Relaxed structures from a DFT study of interstitial H in amorphous In-W oxide (In:W = 14:1)

They can include metastable forms and reference structures, such as a clean host or a free molecule. Learned potentials proposed many of the starting structures, and made any amorphous part.

A periodic cell (HIn56O96W4, charge +1), relaxed in HSE06:
157
Lattice="12.7153 0 0 0 12.7153 0 0 0 12.7153" pbc="T T T"
O 11.262 4.015 0.045
O 5.301 0.954 0.117
In 2.989 1.54 0.109
In 0.56 4.465 0.124
In 7.641 4.521 0.169
O 12.577 0.02 0.294
In 6.269 7.904 0.294
O 2.803 12.197 0.286
O 4.667 9.401 0.475
In 4.777 11.568 0.454
O 1.118 2.465 0.636
O 9.667 6.542 0.642
O 4.763 6.588 0.86
O 2.277 5.305 0.975
In 11.599 11.106 1.012
In 8.544 10.543 1.088
O 7.99 8.569 1.174
In 3.285 8.149 1.479
O 1.069 7.896 1.623
O 6.017 4.041 1.695
O 7.613 0.929 1.854
In 5.597 2.006 1.87
O 8.638 4.204 1.933
O 11.015 2.039 1.951
O 10.37 9.014 1.982
In 10.713 4.136 2.126
In 4.184 5.009 2.125
O 9.96 11.758 2.13
W 9.382 7.488 2.185
O 3.404 1.731 2.351
O 0.061 4.41 2.447
O 5.056 11.878 2.491
In 1.387 2.685 2.711
In 9.658 0.963 2.929
In 1.342 5.971 2.876
O 7.81 6.795 2.916
O 12.633 11.002 2.894
O 10.614 6.332 2.986
O 3.268 6.792 3.083
O 2.747 9.513 3.066
In 0.758 9.13 3.328
O 2.697 4.192 3.401
In 7.264 4.813 3.394
O 8.068 10.55 3.356
In 6.89 12.26 3.42
O 5.549 8.972 3.624
In 10.253 10.473 3.876
O 5.672 2.086 3.956
O 5.282 5.213 4.046
In 4.218 10.579 3.998
O 9.974 3.499 4.146
O 9.406 8.355 4.195
In 3.857 0.924 4.296
O 0.836 1.691 4.438
O 0.546 7.114 4.445
In 4.786 7.246 4.411
O 8.317 0.685 4.538
In 7.412 8.824 4.548
In 0.338 12.388 4.458
O 10.859 12.502 4.592
O 11.815 9.305 4.736
O 2.588 11.983 4.722
In 11.123 7.212 4.894
O 5.446 12.188 4.958
In 3.681 4.32 5.246
In 7.132 2.203 5.413
O 7.689 4.262 5.435
O 6.493 7.319 5.72
O 3.279 2.272 5.84
W 9.985 3.801 5.893
O 9.942 5.681 5.867
O 1.761 4.723 5.991
O 3.577 6.974 6.045
O 11.63 3.228 6.194
O 4.33 10.074 6.241
O 7.456 10.142 6.208
In 9.747 0.199 6.323
In 1.065 2.805 6.364
In 1.498 6.854 6.373
O 0.377 11.546 6.406
O 9.067 2.309 6.489
O 10.048 10.67 6.671
In 2.531 11.16 6.737
In 12.109 9.583 6.799
O 4.966 4.324 6.909
In 6.682 5.61 6.878
O 1.493 9.003 6.94
In 5.931 11.649 6.895
O 6.209 1.347 6.99
O 11.706 7.398 6.952
In 4.444 8.357 7.368
O 8.133 12.325 7.537
In 4.358 2.022 7.65
O 4.079 12.497 7.601
W 8.589 10.172 7.733
O 9.033 8.463 7.873
O 10.935 0.642 8.029
O 1.009 1.48 7.961
O 9.96 4.284 7.971
In 10.052 6.485 7.958
O 2.137 6.387 8.331
O 5.418 6.765 8.251
In 0.04 12.335 8.435
O 0.23 3.982 8.509
In 3.828 5.247 8.468
O 7.988 5.972 8.623
O 6.779 10.368 8.55
In 11.273 2.702 8.723
In 7.27 1.303 8.815
O 12.163 9.994 8.808
O 1.935 11.413 8.78
O 3.324 3.257 8.979
O 6.687 3.373 9.047
O 3.583 8.987 9.083
In 1.486 9.246 9.142
O 9.305 10.7 9.417
O 9.263 2.089 9.483
In 0.536 5.796 9.508
O 5.148 1.26 9.607
In 8.53 4.053 9.574
In 3.639 12.439 9.688
In 1.431 2.661 9.788
O 11.08 5.947 9.817
In 9.895 0.125 10.017
In 6.481 6.727 10.04
O 0.479 7.751 10.173
O 7.708 0 10.416
O 4.806 5.295 10.382
O 11.854 12.061 10.359
O 12.188 2.246 10.577
In 11.037 10.008 10.645
In 6.835 10.761 10.6
In 5.271 3.086 10.688
O 2.238 0.905 10.774
O 6.168 8.648 10.94
O 4.776 11.206 10.908
O 1.567 4.661 10.976
O 10.07 7.955 11.13
In 3.969 9.209 11.095
O 1.983 10.008 11.158
O 9.198 4.995 11.303
W 10.519 6.317 11.565
In 1.157 11.839 11.703
O 7.152 2.86 11.777
In 3.409 5.505 11.919
O 7.012 6.242 11.971
O 2.871 7.578 12.007
O 9.716 0.784 12.146
In 0.857 8.202 12.176
O 3.931 3.369 12.257
O 12.178 6.431 12.291
O 12.359 9.839 12.299
O 9.907 10.921 12.257
In 7.47 0.835 12.381
H 9.863 12.531 12.37
In 11.653 1.839 12.6
O 6.981 11.331 12.678

A periodic cell (HIn56O96W4, charge +1), relaxed in r2SCAN:
157
Lattice="12.7153 0 0 0 12.7153 0 0 0 12.7153" pbc="T T T"
O 11.22 4.127 -0.001
O 5.332 1.037 0.095
In 3.022 1.592 0.104
In 0.57 4.484 0.115
O 6.993 11.438 0.14
In 7.618 4.524 0.193
O 2.83 12.226 0.209
O 12.688 0.127 0.278
In 6.199 7.893 0.312
In 4.817 11.628 0.424
O 4.666 9.428 0.518
O 1.133 2.508 0.607
O 9.756 6.485 0.704
O 8.164 8.557 0.699
O 4.717 6.581 0.842
In 8.74 10.63 0.93
O 2.267 5.359 0.979
In 11.936 11.22 1.172
In 3.246 8.166 1.473
O 1.041 7.977 1.649
O 6.033 4.073 1.691
O 7.662 1.005 1.894
In 5.624 2.019 1.889
O 11.084 2.066 1.937
O 8.641 4.31 1.983
O 10.325 9 1.972
O 10.118 11.719 2.047
In 10.711 4.141 2.13
In 4.153 4.983 2.102
W 9.488 7.427 2.237
O 3.401 1.767 2.34
O 0.045 4.432 2.429
O 5.034 11.96 2.469
In 1.361 2.689 2.69
O 7.753 6.97 2.743
In 9.712 0.961 2.906
In 1.333 5.984 2.883
O 0.187 11.076 2.968
O 10.672 6.303 3.073
O 3.257 6.805 3.083
O 2.818 9.495 3.126
O 8.128 10.487 3.222
In 6.935 12.203 3.316
O 2.661 4.206 3.414
In 7.235 4.906 3.414
In 0.841 9.136 3.435
O 5.585 9.012 3.601
O 5.624 2.244 3.976
O 5.258 5.261 4.01
In 10.189 10.494 4.013
In 4.253 10.637 4.004
O 9.994 3.457 4.131
O 9.443 8.294 4.244
In 3.866 0.981 4.301
In 4.764 7.302 4.414
O 8.338 0.613 4.517
O 0.865 1.773 4.474
O 0.576 7.125 4.476
In 7.44 8.806 4.538
In 0.391 12.474 4.525
O 10.909 12.578 4.519
O 11.843 9.322 4.704
O 2.626 12.027 4.769
O 5.496 12.265 4.89
In 11.174 7.223 4.973
In 3.712 4.328 5.228
In 7.165 2.183 5.353
O 7.723 4.27 5.421
O 6.571 7.221 5.614
O 3.277 2.304 5.874
W 9.988 3.789 5.886
O 9.976 5.682 5.877
O 1.832 4.795 6.063
O 3.601 7.056 6.087
O 11.642 3.218 6.204
O 4.394 10.134 6.248
O 7.398 10.128 6.176
In 9.759 0.167 6.315
O 10.004 10.654 6.338
In 1.089 2.88 6.419
In 1.511 6.913 6.421
O 0.39 11.592 6.44
O 9.07 2.282 6.474
In 12.086 9.65 6.774
In 2.559 11.197 6.788
In 5.98 11.728 6.818
O 4.984 4.36 6.902
In 6.737 5.597 6.906
O 1.511 9.087 6.929
O 6.223 1.386 6.96
O 11.821 7.379 7.011
In 4.484 8.434 7.409
O 8.033 12.285 7.457
O 4.131 12.509 7.611
In 4.405 2.096 7.662
W 8.592 10.147 7.706
O 9.183 8.453 7.811
O 10.941 0.642 8.011
O 1.022 1.502 7.985
O 9.943 4.267 7.966
In 10.097 6.46 7.989
O 5.476 6.827 8.235
In 3.85 5.321 8.444
O 2.178 6.526 8.405
O 0.259 4.018 8.467
In 0.029 12.363 8.458
In 11.28 2.69 8.694
O 8.034 5.988 8.667
O 6.991 10.162 8.685
In 7.298 1.289 8.795
O 12.176 10.035 8.781
O 1.952 11.465 8.866
O 3.362 3.331 9.002
O 6.669 3.406 8.971
O 9.597 10.897 9.043
O 3.582 9.102 9.101
In 1.475 9.267 9.155
O 9.267 2.062 9.465
In 0.554 5.848 9.505
O 5.183 1.304 9.6
In 8.509 4.015 9.604
In 3.747 12.453 9.712
In 1.455 2.715 9.784
O 11.129 5.812 9.845
In 6.522 6.759 10.054
In 9.904 0.124 10.222
O 0.358 7.829 10.176
O 4.831 5.363 10.372
O 11.908 12.026 10.429
O 7.701 12.698 10.398
O 12.197 2.264 10.565
In 10.994 9.932 10.568
O 2.317 0.991 10.745
In 5.269 3.141 10.674
In 7.092 10.672 10.777
O 4.897 11.202 10.925
O 1.581 4.689 10.954
O 6.137 8.64 10.983
In 3.955 9.275 11.127
O 10.039 7.778 11.168
O 1.867 10.02 11.239
O 9.183 4.922 11.347
W 10.584 6.145 11.6
O 9.193 10.48 11.577
In 1.181 11.982 11.559
O 7.176 2.912 11.701
In 3.402 5.567 11.899
O 7.054 6.273 12.004
O 2.817 7.635 11.996
O 9.704 0.832 12.201
In 0.767 8.287 12.206
O 3.95 3.455 12.28
O 12.266 6.423 12.314
In 7.569 0.89 12.38
O 12.03 9.792 12.412
In 11.537 1.845 12.552
H 8.631 8.367 12.571

A periodic cell (HIn56O96W4, charge +1), relaxed in HSE06:
157
Lattice="12.7153 0 0 0 12.7153 0 0 0 12.7153" pbc="T T T"
O 11.247 4.092 0.009
O 5.339 1.025 0.131
In 3.043 1.605 0.121
In 0.58 4.464 0.121
O 6.99 11.431 0.142
In 7.639 4.543 0.196
O 2.846 12.253 0.206
O 12.661 0.123 0.264
In 6.182 7.87 0.251
O 4.67 9.424 0.521
In 4.82 11.632 0.456
O 1.162 2.503 0.637
O 9.754 6.48 0.687
O 8.126 8.534 0.684
O 4.717 6.573 0.824
In 8.717 10.598 0.942
O 2.27 5.349 0.974
In 11.939 11.218 1.173
In 3.251 8.172 1.476
O 1.046 7.982 1.648
O 6.042 4.091 1.707
O 7.674 0.967 1.891
In 5.661 2.047 1.88
O 11.027 2.051 1.929
O 10.282 8.985 1.942
O 8.646 4.341 1.99
O 10.117 11.678 2.032
In 10.718 4.124 2.119
In 4.16 4.992 2.1
W 9.485 7.41 2.216
O 3.431 1.785 2.356
O 0.053 4.432 2.425
O 5.028 11.926 2.505
In 1.39 2.7 2.704
O 7.77 6.965 2.734
In 9.704 0.9 2.883
In 1.342 5.986 2.871
O 0.214 11.077 2.951
O 10.678 6.328 3.061
O 3.274 6.805 3.063
O 2.817 9.487 3.136
O 8.12 10.507 3.248
In 6.92 12.215 3.343
O 2.667 4.222 3.409
In 7.242 4.935 3.432
In 0.843 9.133 3.425
O 5.582 9.007 3.667
O 5.689 2.145 3.958
O 5.243 5.225 4.009
In 10.173 10.48 4.033
In 4.247 10.612 4.038
O 10.053 3.557 4.141
O 9.446 8.314 4.232
In 3.905 0.953 4.282
In 4.78 7.272 4.409
O 8.354 0.617 4.513
O 0.853 1.752 4.458
O 0.572 7.118 4.464
In 0.394 12.454 4.52
O 10.908 12.54 4.516
In 7.446 8.809 4.558
O 11.856 9.333 4.703
O 2.64 12.031 4.785
O 5.504 12.218 4.925
In 11.166 7.237 4.956
In 3.702 4.315 5.231
In 7.191 2.179 5.366
O 7.731 4.257 5.411
O 6.636 7.126 5.501
O 3.308 2.285 5.845
W 10.007 3.819 5.886
O 9.974 5.711 5.894
O 1.818 4.759 6.044
O 3.564 7.045 6.035
O 11.654 3.263 6.215
O 7.405 10.087 6.22
In 9.76 0.168 6.309
O 4.363 10.117 6.295
O 9.112 2.295 6.435
In 1.091 2.852 6.386
In 1.483 6.876 6.406
O 10 10.654 6.355
O 0.404 11.581 6.439
In 12.115 9.637 6.779
In 2.57 11.226 6.801
In 5.986 11.683 6.844
O 4.987 4.368 6.894
In 6.722 5.611 6.883
O 6.241 1.423 6.98
O 11.811 7.398 6.982
O 1.527 9.061 6.965
In 4.289 8.398 7.432
O 8.03 12.288 7.439
O 4.162 12.504 7.641
In 4.404 2.078 7.654
W 8.611 10.17 7.73
O 9.199 8.487 7.874
O 10.951 0.664 7.987
O 1.004 1.514 7.964
O 9.952 4.287 7.966
In 10.09 6.485 7.975
O 5.436 6.845 8.191
In 3.85 5.282 8.442
O 2.183 6.477 8.362
In 0.025 12.376 8.446
O 0.25 4.028 8.506
O 8.004 5.996 8.63
In 11.287 2.705 8.685
O 7.024 10.206 8.711
In 7.282 1.3 8.816
O 12.16 10.027 8.788
O 3.33 3.308 8.948
O 1.951 11.491 8.855
O 6.68 3.41 9.043
O 9.604 10.948 9.05
O 3.53 9.089 9.153
In 1.446 9.309 9.184
O 9.258 2.081 9.435
In 0.575 5.846 9.519
O 5.172 1.327 9.614
In 8.528 4.045 9.577
In 3.755 12.471 9.733
In 1.446 2.711 9.771
O 11.127 5.868 9.823
In 6.479 6.763 10.01
In 9.907 0.175 10.193
O 0.419 7.811 10.19
O 4.798 5.365 10.358
O 11.903 12.048 10.408
O 7.7 12.713 10.405
O 12.19 2.25 10.553
In 10.98 10.004 10.584
O 2.315 0.997 10.745
In 5.301 3.143 10.709
In 7.087 10.686 10.79
O 4.886 11.209 10.939
O 1.587 4.687 10.967
O 6.107 8.632 10.957
O 10.029 7.781 11.176
In 3.932 9.299 11.154
O 9.208 4.921 11.328
O 1.847 10.054 11.256
W 10.585 6.168 11.576
O 9.167 10.453 11.591
In 1.19 12.017 11.572
O 7.165 2.898 11.784
In 3.395 5.576 11.902
O 7.032 6.245 11.949
O 2.811 7.654 12.026
O 9.705 0.839 12.169
In 0.76 8.293 12.21
O 3.96 3.455 12.271
O 12.25 6.416 12.3
In 7.582 0.877 12.391
O 12.024 9.797 12.409
In 11.52 1.844 12.545
H 8.607 8.361 12.565

A periodic cell (HIn56O96W4, charge +1), relaxed in r2SCAN:
157
Lattice="12.7153 0 0 0 12.7153 0 0 0 12.7153" pbc="T T T"
O 11.245 4.184 0.047
O 5.349 1.018 0.126
In 3.025 1.591 0.113
O 12.704 0.164 0.226
In 7.629 4.504 0.206
In 0.598 4.554 0.163
O 2.855 12.232 0.204
In 6.275 7.953 0.322
H 11.399 9.029 0.371
In 4.842 11.612 0.399
O 4.659 9.44 0.466
O 1.135 2.545 0.617
O 9.683 6.51 0.679
O 4.769 6.642 0.9
In 11.531 11.41 0.86
O 2.323 5.388 0.995
In 8.571 10.589 1.001
O 8.026 8.6 1.171
In 3.313 8.183 1.526
O 1.098 7.91 1.625
O 6.025 4.048 1.714
O 7.59 1.014 1.937
In 5.576 2.001 1.948
O 10.409 9.021 1.899
O 11.163 2.105 2.041
O 8.651 4.175 1.971
In 4.208 5.054 2.15
O 9.915 11.867 2.059
In 10.726 4.203 2.191
W 9.388 7.497 2.185
O 3.379 1.705 2.36
O 5.096 11.879 2.45
O 0.083 4.458 2.465
In 1.354 2.69 2.711
O 12.519 11.069 2.822
In 9.644 1.095 2.937
In 1.376 5.997 2.938
O 7.796 6.811 2.913
O 10.636 6.317 3.006
O 2.721 9.597 3.03
O 3.278 6.839 3.169
In 0.728 9.207 3.271
O 8.121 10.525 3.293
O 2.716 4.186 3.396
In 7.27 4.809 3.426
In 6.926 12.216 3.405
O 5.531 8.973 3.583
In 10.32 10.52 3.752
O 5.545 2.287 4.05
In 4.22 10.619 3.982
O 9.898 3.334 4.146
O 5.306 5.275 4.069
O 9.46 8.351 4.138
In 3.782 0.963 4.351
In 7.436 8.784 4.444
O 0.893 1.719 4.475
O 0.58 7.166 4.485
In 4.78 7.293 4.525
In 0.311 12.428 4.469
O 8.3 0.662 4.566
O 10.836 12.511 4.601
O 11.823 9.34 4.71
O 2.542 11.985 4.719
In 11.156 7.208 4.906
O 5.427 12.28 4.912
In 3.765 4.258 5.215
In 7.116 2.198 5.414
O 7.714 4.261 5.471
O 9.993 5.617 5.822
O 6.559 7.353 5.753
O 3.252 2.29 5.926
W 9.982 3.738 5.901
O 1.877 4.804 6.016
O 7.409 10.145 6.076
O 11.646 3.168 6.164
O 3.704 7.14 6.249
O 4.332 10.141 6.201
In 9.712 0.134 6.37
In 1.097 2.893 6.436
In 1.625 6.951 6.385
O 0.35 11.565 6.422
O 9.048 2.259 6.544
In 12.066 9.597 6.784
O 10.031 10.634 6.775
In 2.501 11.152 6.756
O 5.005 4.351 6.921
In 6.748 5.619 6.921
In 5.902 11.72 6.86
O 6.229 1.307 7.001
O 11.683 7.408 6.982
O 1.451 9.073 6.952
In 4.805 8.576 7.486
O 8.923 8.305 7.559
W 8.482 10.027 7.624
O 8.049 12.206 7.554
O 4.016 12.545 7.572
In 4.434 2.103 7.69
O 0.927 1.506 8.009
O 9.971 4.234 7.958
In 10.07 6.417 7.952
O 10.904 0.579 8.055
O 5.529 6.815 8.3
In 3.86 5.366 8.429
O 2.138 6.482 8.389
O 6.54 10.18 8.394
In 12.707 12.321 8.448
O 0.251 3.999 8.453
In 11.306 2.625 8.683
O 8.063 5.937 8.698
In 7.376 1.247 8.813
O 12.093 9.982 8.808
O 1.897 11.423 8.874
O 3.363 3.338 9.004
O 6.717 3.338 8.957
O 3.583 9.066 9.079
In 1.472 9.232 9.144
O 9.325 2.05 9.523
In 0.534 5.813 9.491
O 8.928 10.257 9.462
O 5.21 1.253 9.605
In 8.542 3.983 9.626
In 3.695 12.463 9.659
In 1.45 2.718 9.799
O 11.109 5.818 9.861
In 6.564 6.72 10.104
O 0.387 7.788 10.169
O 4.86 5.318 10.369
O 11.888 11.952 10.441
O 7.815 12.683 10.443
In 9.999 0.219 10.505
In 10.892 9.869 10.536
In 6.937 10.707 10.503
O 12.189 2.232 10.585
In 5.286 3.114 10.648
O 2.314 0.99 10.74
O 4.831 11.209 10.867
O 1.569 4.69 10.976
O 6.196 8.658 10.954
In 3.972 9.248 11.095
O 10.093 7.844 11.155
O 1.823 9.982 11.268
O 9.18 4.948 11.357
W 10.568 6.185 11.612
In 1.234 11.979 11.566
O 7.172 2.914 11.69
In 3.453 5.517 11.909
O 2.92 7.58 11.943
O 7.037 6.265 12.053
O 9.908 10.941 12.091
In 0.916 8.165 12.168
O 3.959 3.415 12.256
O 12.246 6.457 12.336
In 7.549 0.902 12.423
O 9.691 1.103 12.359
O 12.049 9.53 12.547
In 11.611 1.981 12.637
O 6.996 11.362 12.643

A periodic cell (HIn56O96W4, charge +1), relaxed in HSE06:
157
Lattice="12.7153 0 0 0 12.7153 0 0 0 12.7153" pbc="T T T"
O 11.284 4.089 0.029
In 0.613 4.479 0.15
O 5.351 1.023 0.177
In 3.081 1.64 0.199
In 7.606 4.561 0.153
In 6.307 7.925 0.276
H 11.339 8.97 0.274
O 2.884 12.287 0.433
O 4.711 9.436 0.513
In 4.863 11.616 0.489
O 9.691 6.535 0.634
O 1.128 2.459 0.684
O 4.836 6.578 0.87
In 11.555 11.28 0.901
O 2.33 5.327 0.97
In 8.546 10.615 1.045
O 8.02 8.626 1.146
In 3.349 8.17 1.505
O 1.093 7.884 1.638
O 6.03 4.037 1.726
O 7.618 0.963 1.936
O 8.64 4.212 1.893
O 10.398 9.025 1.892
In 5.63 2.009 1.974
O 11.14 2.076 2.051
In 10.715 4.184 2.14
W 9.381 7.494 2.142
O 9.954 11.808 2.078
In 4.208 5.025 2.156
O 3.423 1.806 2.415
O 0.073 4.46 2.423
O 5.082 11.926 2.527
In 1.349 2.722 2.775
O 7.809 6.796 2.828
O 12.599 11.035 2.792
In 9.631 1.029 2.873
In 1.378 6.002 2.884
O 10.613 6.349 2.984
O 2.716 9.562 3.017
O 3.314 6.827 3.084
In 0.732 9.166 3.288
O 8.091 10.589 3.346
O 2.673 4.243 3.423
In 7.291 4.823 3.41
In 6.898 12.286 3.521
O 5.542 9.006 3.661
In 10.294 10.496 3.793
O 5.723 1.988 4.038
In 4.177 10.585 3.986
O 9.881 3.574 4.113
O 5.28 5.2 4.056
O 9.428 8.396 4.119
In 3.835 0.918 4.334
O 0.534 7.144 4.417
O 0.84 1.699 4.499
In 4.824 7.254 4.45
In 7.438 8.875 4.539
In 0.332 12.385 4.472
O 8.385 0.69 4.579
O 10.9 12.456 4.561
O 11.838 9.354 4.748
O 2.524 11.981 4.733
In 11.107 7.245 4.872
O 5.372 12.122 4.982
In 3.671 4.343 5.272
O 7.661 4.257 5.445
In 7.182 2.186 5.497
O 6.621 7.251 5.575
O 3.344 2.294 5.848
W 9.972 3.909 5.86
O 9.825 5.791 5.871
O 11.677 3.567 6.036
O 1.748 4.695 6.026
O 3.486 6.937 5.974
O 7.466 10.219 6.196
In 9.915 0.271 6.34
O 4.196 10.004 6.264
In 1.008 2.801 6.44
In 1.38 6.784 6.366
O 9.14 2.375 6.483
O 0.354 11.542 6.481
O 10.163 10.705 6.829
In 2.433 11.136 6.788
O 5.005 4.348 6.905
In 6.699 5.663 6.864
O 11.804 7.323 6.904
In 12.087 9.58 6.852
In 5.718 11.511 6.897
O 6.253 1.151 6.997
O 1.513 9.017 7.046
O 11.415 1.125 7.499
In 4.015 8.294 7.45
In 4.397 1.981 7.643
O 3.934 12.466 7.59
O 9.047 8.487 7.67
W 8.58 10.237 7.715
O 8.503 12.323 7.713
O 1.42 1.479 8.001
O 9.957 4.341 7.98
In 10.042 6.54 7.953
O 5.369 6.869 8.195
O 2.217 6.407 8.298
In 0.065 12.585 8.406
O 0.295 3.936 8.494
In 3.895 5.236 8.467
O 6.687 10.593 8.482
O 7.957 5.979 8.636
In 7.376 1.178 8.798
In 11.245 2.782 8.782
O 6.723 3.247 8.939
O 12.016 9.562 8.908
O 1.782 11.45 8.979
O 3.472 3.261 9.059
O 3.472 9.157 9.18
In 1.369 9.297 9.272
O 9.352 2.033 9.48
In 0.621 5.758 9.49
O 5.192 1.19 9.565
In 8.493 4 9.559
O 8.863 10.278 9.588
In 3.668 12.444 9.67
In 1.521 2.675 9.819
O 11.17 5.916 9.805
In 6.48 6.798 9.996
O 11.501 11.952 9.959
O 0.676 7.635 10.265
O 4.876 5.334 10.363
O 7.735 0.04 10.524
In 10.786 9.933 10.514
In 9.867 0.221 10.607
O 12.252 2.175 10.558
In 5.274 3.062 10.604
In 6.88 10.768 10.582
O 2.376 0.963 10.847
O 6.133 8.685 10.924
O 1.619 4.628 10.983
O 4.749 11.226 10.957
O 10.054 7.841 11.119
In 3.962 9.249 11.165
O 9.229 4.939 11.269
O 1.819 9.977 11.399
W 10.565 6.214 11.542
O 7.133 2.95 11.69
In 1.432 11.959 11.734
In 3.501 5.517 11.932
O 7.076 6.3 11.929
O 2.959 7.592 12.056
O 9.908 10.97 12.14
O 3.988 3.411 12.229
In 0.913 8.106 12.238
O 12.207 6.407 12.319
O 9.644 1.177 12.4
In 7.514 0.967 12.462
O 12.012 9.466 12.487
In 11.613 1.939 12.632
O 12.529 0.011 12.657
O 6.98 11.369 12.68

A periodic cell (HIn56O96W4, charge -1), relaxed in r2SCAN:
157
Lattice="12.7153 0 0 0 12.7153 0 0 0 12.7153" pbc="T T T"
O 12.461 12.644 0.006
O 11.273 4.082 0.07
In 0.637 4.489 0.097
In 7.598 4.538 0.137
O 5.294 1.002 0.157
In 3.036 1.562 0.209
In 6.35 7.909 0.349
O 9.746 6.662 0.446
O 4.738 9.393 0.521
In 4.823 11.583 0.494
O 2.817 12.206 0.524
O 1.101 2.455 0.682
O 4.843 6.542 0.816
In 11.512 11.041 0.857
O 2.336 5.319 0.964
O 8.065 8.744 1.107
In 8.508 10.756 1.11
In 3.297 8.141 1.421
O 1.049 7.887 1.62
O 6.041 4.036 1.703
O 10.494 9.09 1.848
In 5.614 2.015 1.938
O 8.67 4.203 1.874
O 7.64 0.979 1.95
W 9.45 7.558 1.975
O 11.21 2.09 2.104
In 4.193 5.008 2.133
O 10.009 11.859 2.086
In 10.729 4.192 2.189
O 3.396 1.825 2.404
O 0.077 4.47 2.435
O 5.061 11.982 2.524
O 7.84 6.811 2.634
In 1.328 2.739 2.793
O 12.608 11.05 2.771
In 9.667 1.071 2.942
In 1.357 6.025 2.89
O 10.601 6.39 2.922
O 2.705 9.55 2.95
O 3.304 6.839 3.036
In 0.718 9.172 3.278
O 8.056 10.713 3.339
O 2.669 4.258 3.442
In 7.327 4.886 3.366
O 5.563 9.01 3.534
In 6.863 12.42 3.6
In 10.301 10.549 3.797
In 4.169 10.558 3.927
O 5.767 1.886 4.007
O 5.304 5.221 4.004
O 9.402 8.492 4.041
O 9.883 3.506 4.129
In 3.812 0.871 4.288
In 4.82 7.288 4.394
In 0.337 12.371 4.439
O 0.845 1.69 4.52
O 0.48 7.101 4.479
In 7.434 8.969 4.487
O 10.901 12.525 4.591
O 8.397 0.782 4.662
O 11.861 9.4 4.714
O 2.494 11.921 4.708
In 11.014 7.308 4.848
O 5.293 12.081 4.98
In 3.735 4.324 5.275
O 7.658 4.286 5.396
O 6.657 7.292 5.462
In 7.124 2.258 5.584
O 3.395 2.25 5.797
O 9.71 5.819 5.805
W 9.992 3.993 5.867
O 3.497 6.834 5.892
O 11.727 3.759 6
O 1.856 4.578 6.106
O 4.179 9.85 6.183
O 7.419 10.345 6.151
In 9.979 0.418 6.395
In 1.417 6.631 6.399
In 0.974 2.722 6.495
O 0.339 11.549 6.472
O 9.141 2.491 6.587
In 2.402 10.992 6.75
O 5.148 4.345 6.84
In 6.758 5.744 6.788
In 12.049 9.629 6.849
O 10.115 10.713 6.807
O 11.25 7.687 6.867
In 5.642 11.395 6.866
O 6.153 1.101 6.974
O 1.499 8.94 7.043
O 11.638 1.323 7.408
In 3.927 8.149 7.477
H 0.062 6.242 7.608
O 3.889 12.281 7.596
In 4.182 1.743 7.664
O 8.711 8.522 7.656
W 8.539 10.307 7.712
O 8.577 12.431 7.747
O 1.716 1.363 8.002
O 10.061 4.507 8.032
In 9.895 6.728 8.086
O 5.475 6.89 8.178
O 0.511 3.732 8.426
O 2.588 6.464 8.383
In 0.138 12.636 8.397
In 4.117 5.124 8.481
O 6.701 10.729 8.516
O 7.932 5.925 8.636
In 7.285 1.098 8.776
In 11.333 2.918 8.904
O 12.062 9.616 8.904
O 6.713 3.147 8.969
O 1.739 11.38 8.971
O 3.569 3.198 9.104
O 3.543 9.274 9.121
In 0.801 5.696 9.307
In 1.388 9.243 9.29
O 9.448 2.066 9.442
In 8.495 3.957 9.482
O 5.13 1.039 9.565
O 8.906 10.292 9.58
In 3.612 12.245 9.701
O 11.463 12.045 9.85
In 1.622 2.588 9.881
In 6.539 6.797 10.023
O 11.617 4.931 10.207
O 0.65 7.541 10.202
O 10.229 7.17 10.325
O 5.008 5.277 10.41
O 7.75 0.065 10.538
In 10.872 10.05 10.509
In 9.879 0.301 10.618
O 12.343 2.106 10.612
In 5.255 2.922 10.634
In 6.943 10.771 10.63
O 2.37 0.833 10.902
O 1.7 4.598 10.938
O 6.201 8.686 10.941
O 4.802 11.175 11.007
In 4.028 9.171 11.136
O 9.201 4.731 11.317
O 2.006 9.93 11.358
W 10.713 5.828 11.457
O 7.078 2.892 11.735
In 1.345 11.808 11.827
In 3.518 5.487 11.893
O 7.182 6.339 11.957
O 2.913 7.546 12.013
O 12.201 9.714 12.13
O 9.807 11.004 12.107
O 3.946 3.359 12.24
In 0.797 8.113 12.192
O 9.646 1.248 12.423
O 12.223 6.387 12.409
In 7.518 0.952 12.491
In 11.665 1.878 12.699
O 6.948 11.431 12.707
